Relaxed structures: Co on BeTe(001)

The contact is strained to fit the semiconductor's face, in one or more orientations, and the learned potential PET-MAD chose the terminations. DFT then relaxed each cell, with the semiconductor's middle held.

A periodic cell with two interfaces (Be40Co117Te46), relaxed in r2SCAN:
203
Lattice="4.0024 8.0047 0 -8.0047 4.0024 0 -4.4065 0.2064 40.8004" pbc="T T T"
Te -4.002 2.001 0
Te 0 2.001 0
Te -4.002 6.003 0
Te 0 6.003 0
Te -4.002 10.006 0
Be -2.001 2.001 1.415
Be -6.003 6.003 1.415
Be -2.001 6.003 1.415
Be 2.001 6.003 1.415
Be -2.001 10.006 1.415
Te -6.003 4.002 2.83
Te -2.001 4.002 2.83
Te -6.003 8.005 2.83
Te -2.001 8.005 2.83
Te 2.001 8.005 2.83
Be -8.005 4.002 4.245
Be -4.002 4.002 4.245
Be 0 4.002 4.245
Be -4.002 8.005 4.245
Be 0 8.005 4.245
Te -0.011 1.986 5.632
Te -4.021 1.983 5.676
Te -3.971 6.012 5.671
Te 0.001 6.014 5.651
Te -3.979 9.995 5.661
Be -6.026 5.922 7.013
Be 2.013 6.053 7.031
Be -1.988 1.978 7.077
Be -1.96 5.994 7.116
Be -2.015 9.993 7.133
Te -6.079 7.975 8.374
Te -5.935 3.994 8.489
Te -2.042 3.992 8.463
Te 1.968 7.981 8.507
Te -2.003 7.99 8.652
Be -7.977 3.904 9.674
Be -0.063 4.001 9.721
Be -4.144 7.847 9.721
Te -3.566 2.269 11.181
Te -4.257 5.812 11.202
Te -8.043 5.961 11.2
Te -0.013 6.03 11.237
Te -3.873 9.787 11.165
Be -1.356 8.474 11.38
Co -1.867 2.337 13.189
Co -3.835 4.015 13.203
Co -1.367 4.779 13.286
Co -5.724 5.556 13.29
Co -0.909 7.214 13.338
Co -5.105 8.012 13.261
Co -2.696 8.859 13.328
Co -4.408 1.579 13.406
Be -6.191 3.168 13.448
Co 1.079 5.597 13.432
Co -3.201 6.419 13.379
Co -7.499 7.234 13.374
Co 1.511 7.989 13.404
Co -8.012 4.732 13.461
Co -4.586 10.439 13.483
Co -3.302 2.619 15.235
Co -0.946 3.403 15.243
Co -4.674 6.583 15.243
Co -1.482 1.011 15.284
Co -5.198 4.193 15.267
Co -2.795 4.999 15.252
Co -7.063 5.824 15.323
Co -0.409 5.802 15.287
Co -2.267 7.429 15.308
Co -6.506 8.207 15.305
Co 0.12 8.202 15.313
Co -4.147 8.975 15.298
Co -1.75 9.823 15.349
Co -7.574 3.407 15.378
Co -6.003 10.628 15.37
Co -4.332 1.609 17.33
Co -1.939 2.395 17.342
Co -3.809 4.001 17.305
Co -8.08 4.799 17.35
Co -1.402 4.801 17.336
Co -5.665 5.597 17.335
Co -3.264 6.401 17.327
Co -6.195 3.207 17.403
Co -7.549 7.205 17.351
Co -0.865 7.2 17.37
Co -5.131 7.996 17.367
Co 1.53 8.007 17.375
Co -2.736 8.807 17.365
Co -7.013 9.6 17.36
Co -4.594 10.398 17.357
Co -3.338 2.613 19.303
Co -7.61 3.419 19.327
Co -0.945 3.409 19.309
Co -5.197 4.215 19.318
Co -9.478 5.018 19.32
Co -2.807 5.013 19.291
Co -7.068 5.811 19.312
Co -0.413 5.806 19.314
Co -4.668 6.608 19.305
Co -2.277 7.413 19.315
Co -6.543 8.21 19.32
Co 0.125 8.218 19.321
Co -4.141 9.016 19.331
Co -1.731 9.809 19.325
Co -6.009 10.613 19.312
Co -5.682 5.613 21.343
Co -4.338 1.608 21.365
Co -1.943 2.409 21.376
Co -6.216 3.205 21.355
Co -3.8 4.003 21.356
Co -8.082 4.811 21.373
Co -1.396 4.812 21.37
Co -3.271 6.412 21.361
Co -7.547 7.207 21.356
Co -0.865 7.209 21.365
Co -5.135 8.003 21.363
Co 1.532 8.007 21.371
Co -2.739 8.82 21.383
Co -7.008 9.618 21.367
Co -4.617 10.41 21.381
Co -7.609 3.412 23.337
Co -0.937 3.415 23.338
Co -5.216 4.222 23.274
Co -9.488 5.014 23.337
Co -2.812 5.018 23.312
Co -2.266 7.425 23.314
Co -6.546 8.222 23.281
Co 0.128 8.229 23.31
Co -4.15 9.017 23.349
Co -5.736 1.829 23.356
Co -3.354 2.623 23.357
Co -7.087 5.822 23.352
Co -0.409 5.822 23.369
Co -4.683 6.619 23.352
Co -6.01 10.625 23.369
Co -3.837 4.024 25.343
Co -5.681 5.583 25.345
Co -3.241 6.433 25.332
Co -7.545 7.224 25.349
Co -5.133 8.017 25.348
Co -4.356 1.591 25.429
Co -1.957 2.411 25.37
Co -6.215 3.245 25.371
Co -8.13 4.82 25.373
Co -1.438 4.804 25.362
Co -0.848 7.241 25.425
Co -2.739 8.832 25.371
Co -6.994 9.624 25.367
Co -4.599 10.444 25.417
Co -10.517 4.025 25.463
Co -5.771 1.874 27.343
Co -3.369 2.671 27.278
Be -5.198 4.196 27.296
Co -2.892 4.992 27.311
Co -7.086 5.718 27.306
Co -0.47 5.827 27.278
Co -4.624 6.546 27.262
Co -9.005 7.418 27.318
Co -2.283 7.434 27.285
Co -4.065 9.037 27.334
Co -7.561 3.483 27.361
Co -9.511 5.055 27.36
Co -5.966 10.744 27.431
Co 0.119 8.224 27.643
Te -6.493 8.224 27.698
Te -4.41 2.144 29.489
Be -10.406 4.411 29.639
Te -4.286 5.859 29.649
Te -8.532 6.148 29.552
Te -4.272 10.317 29.58
Te -0.482 6.48 29.675
Be -6.383 6.076 30.971
Be -6.394 10.153 30.969
Be -2.433 6.273 31.182
Te -6.398 4.141 32.338
Te -10.42 4.179 32.268
Te -2.365 4.17 32.336
Te -6.399 8.139 32.294
Te -2.451 8.333 32.338
Be -8.373 4.21 33.706
Be -4.381 4.228 33.722
Be -8.429 8.21 33.748
Be -0.471 8.214 33.71
Be -4.383 8.21 33.757
Te -4.395 2.21 35.142
Te -8.408 6.197 35.145
Te -8.399 10.223 35.139
Te -4.425 10.223 35.15
Te -4.408 6.215 35.158
Be -6.408 2.208 36.555
Be -10.41 6.21 36.555
Be -6.408 6.21 36.555
Be -2.405 6.21 36.555
Be -6.408 10.212 36.555
Te -10.41 4.209 37.97
Te -6.408 4.209 37.97
Te -2.405 4.209 37.97
Te -6.408 8.211 37.97
Te -2.405 8.211 37.97
Be -8.409 4.209 39.385
Be -4.407 4.209 39.385
Be -8.409 8.211 39.385
Be -4.407 8.211 39.385
Be -0.404 8.211 39.385

A periodic cell with two interfaces (Be50Co130Te48), relaxed in r2SCAN:
228
Lattice="8.0047 0 0 0 12.0071 0 -3.9822 -0.8269 36.9417" pbc="T T T"
Te 0 2.001 0
Te 4.002 2.001 0
Te 0 6.003 0
Te 4.002 6.003 0
Te 0 10.006 0
Te 4.002 10.006 0
Be 2.001 2.001 1.415
Be 6.004 2.001 1.415
Be 2.001 6.003 1.415
Be 6.004 6.003 1.415
Be 2.001 10.006 1.415
Be 6.004 10.006 1.415
Te 2.001 0 2.83
Te 6.004 0 2.83
Te 2.001 4.002 2.83
Te 6.004 4.002 2.83
Te 2.001 8.005 2.83
Te 6.004 8.005 2.83
Be 0 0 4.245
Be 4.002 0 4.245
Be 0 4.002 4.245
Be 4.002 4.002 4.245
Be 0 8.005 4.245
Be 4.002 8.005 4.245
Te 3.987 2.01 5.641
Te 4.001 6.002 5.643
Te 3.989 10.014 5.629
Te 0.005 2.005 5.657
Te -0.002 6 5.652
Te 0.008 10.013 5.652
Be 5.987 10.079 7.028
Be 5.986 2.035 7.061
Be 2.009 2.091 7.097
Be 2.008 5.927 7.064
Be 5.992 5.925 7.07
Be 2.015 10.037 7.07
Te 5.802 0.024 8.422
Te 2.023 8.012 8.433
Te 5.978 8.026 8.41
Te 1.975 0.03 8.539
Te 6.076 3.992 8.514
Te 1.912 4.02 8.552
Be -0.178 -0.022 9.543
Be 4.005 3.986 9.655
Be -0.008 8.202 9.707
Be 4.004 7.968 9.838
Be 2.621 -0.027 10.964
Te -0.028 10.143 11.205
Te -0.084 1.838 11.299
Te 4.032 1.992 11.329
Te 4.02 5.946 11.275
Te -0.016 6.415 11.348
Te 4.061 9.965 11.299
Be 0.254 4.115 11.908
Co 1.994 1.161 12.902
Co 1.999 10.718 12.854
Co 6.012 1.147 13.028
Co 1.99 5.877 12.955
Co 6.04 5.916 13
Co 6.01 10.701 12.964
Co 2.113 3.51 13.125
Co 6.103 3.525 13.1
Co 2.025 8.323 13.064
Co 6.041 8.318 13.108
Co 4.01 -0.072 13.786
Co 0.039 0.009 13.774
Co 4.062 4.735 13.847
Co 4.008 7.105 13.818
Co 4.019 9.511 13.841
Co 0.026 9.605 13.824
Co 4.06 2.334 13.876
Co 0.071 2.408 13.878
Co 0.031 7.175 13.853
Co 0.026 4.787 13.957
Co 2.014 -0.076 15.096
Co 6.012 -0.08 15.139
Co 2.039 2.321 15.23
Co 6.063 2.329 15.213
Co 2.053 4.728 15.198
Co 6.027 4.723 15.213
Co 2.031 7.131 15.173
Co 6.023 7.125 15.188
Co 2.016 9.537 15.155
Co 6.02 9.536 15.183
Co 0.041 1.123 15.978
Co 4.059 1.11 15.984
Co 0.039 3.545 16.038
Co 4.021 3.521 16.007
Co 4.034 5.932 15.992
Co 0.025 5.968 16.035
Co 4.023 8.334 15.98
Co 0.023 8.362 15.979
Co 4.038 10.739 15.965
Co 0.031 10.757 15.971
Co 2.021 10.747 17.344
Co 2.03 1.127 17.359
Co 6.036 1.129 17.369
Co 2.036 3.534 17.403
Co 6.03 3.531 17.396
Co 2.027 5.934 17.374
Co 6.031 5.935 17.384
Co 2.021 8.341 17.357
Co 6.025 8.342 17.365
Co 6.024 10.747 17.361
Co 0.04 -0.064 18.168
Co 4.038 -0.071 18.167
Co 0.037 2.331 18.184
Co 4.034 2.324 18.181
Co 0.025 4.742 18.196
Co 4.033 4.736 18.181
Co 4.027 7.143 18.166
Co 0.03 7.155 18.178
Co 4.032 9.541 18.159
Co 0.033 9.551 18.162
Co -1.977 -0.057 19.549
Co 2.028 -0.058 19.549
Co -1.978 7.142 19.542
Co 2.027 7.144 19.539
Co -1.978 9.549 19.541
Co 2.025 9.55 19.536
Co -1.973 2.335 19.563
Co 2.029 2.333 19.564
Co -1.975 4.736 19.565
Co 2.029 4.737 19.561
Co 0.029 8.346 20.344
Co 4.032 8.342 20.341
Co 0.032 10.743 20.348
Co 4.036 10.741 20.346
Co 0.032 1.135 20.364
Co 4.035 1.133 20.364
Co 0.029 3.538 20.36
Co 4.031 3.537 20.355
Co 4.03 5.948 20.351
Co 0.028 5.951 20.352
Co -1.975 5.957 21.722
Co 2.027 5.957 21.724
Co -1.976 8.34 21.718
Co 2.027 8.338 21.715
Co -1.974 10.762 21.737
Co 2.028 10.762 21.733
Co -1.974 1.142 21.774
Co 2.028 1.142 21.772
Co -1.974 3.53 21.751
Co 2.028 3.531 21.751
Co 0.031 -0.065 22.545
Co 4.032 -0.067 22.544
Co 0.029 2.348 22.547
Co 4.031 2.349 22.545
Co 0.028 4.759 22.499
Co 4.03 4.759 22.497
Co 0.03 9.536 22.499
Co 4.031 9.535 22.497
Co 0.029 7.15 22.569
Co 4.031 7.149 22.567
Co -1.975 4.751 23.863
Co 2.028 4.751 23.862
Co -1.975 7.15 23.919
Co 2.029 7.151 23.918
Co -1.974 9.555 23.858
Co 2.028 9.556 23.857
Co -1.974 -0.03 24.014
Co 2.028 -0.03 24.016
Co -1.974 2.325 24.02
Co 2.028 2.325 24.02
Co 0.027 3.582 24.627
Co 4.029 3.58 24.627
Co 0.027 10.715 24.631
Co 4.03 10.715 24.63
Co 0.028 1.144 24.662
Co 4.03 1.145 24.656
Co 0.028 5.955 24.711
Co 4.03 5.954 24.711
Co 0.028 8.341 24.72
Co 4.032 8.341 24.719
Co -1.975 3.605 26.088
Co 2.028 3.605 26.088
Co -1.975 5.945 26.084
Co 2.028 5.946 26.083
Co -1.974 8.38 26.081
Co 2.03 8.382 26.08
Co -1.974 10.717 26.092
Co 2.028 10.719 26.091
Be 0.026 -0.022 26.491
Be 4.027 -0.022 26.488
Co -1.976 1.156 26.52
Co 2.027 1.158 26.524
Be 0.024 2.329 26.486
Be 4.028 2.326 26.485
Be 0.026 4.702 26.538
Be 4.029 4.701 26.538
Be 0.028 9.607 26.545
Be 4.03 9.606 26.543
Te -1.979 7.171 28.362
Te 2.022 7.171 28.361
Te -1.983 2.991 28.485
Te 2.023 2.992 28.485
Te -1.982 11.352 28.488
Te 2.019 11.352 28.488
Be 0.021 7.179 29.764
Be 4.023 7.18 29.763
Be 0.02 3.145 29.904
Be 4.022 3.145 29.907
Be 0.019 11.211 29.909
Be 4.021 11.21 29.908
Te 0.021 5.186 31.24
Te 4.023 5.187 31.241
Te 0.02 9.168 31.242
Te 4.023 9.168 31.242
Te 0.02 1.175 31.321
Te 4.023 1.174 31.32
Be -1.981 1.174 32.697
Be 2.021 1.174 32.697
Be -1.981 5.177 32.697
Be 2.021 5.177 32.697
Be -1.981 9.179 32.697
Be 2.021 9.179 32.697
Te -1.981 3.175 34.112
Te 2.021 3.175 34.112
Te -1.981 7.178 34.112
Te 2.021 7.178 34.112
Te -1.981 11.18 34.112
Te 2.021 11.18 34.112
Be 0.02 3.175 35.527
Be 4.023 3.175 35.527
Be 0.02 7.178 35.527
Be 4.023 7.178 35.527
Be 0.02 11.18 35.527
Be 4.023 11.18 35.527
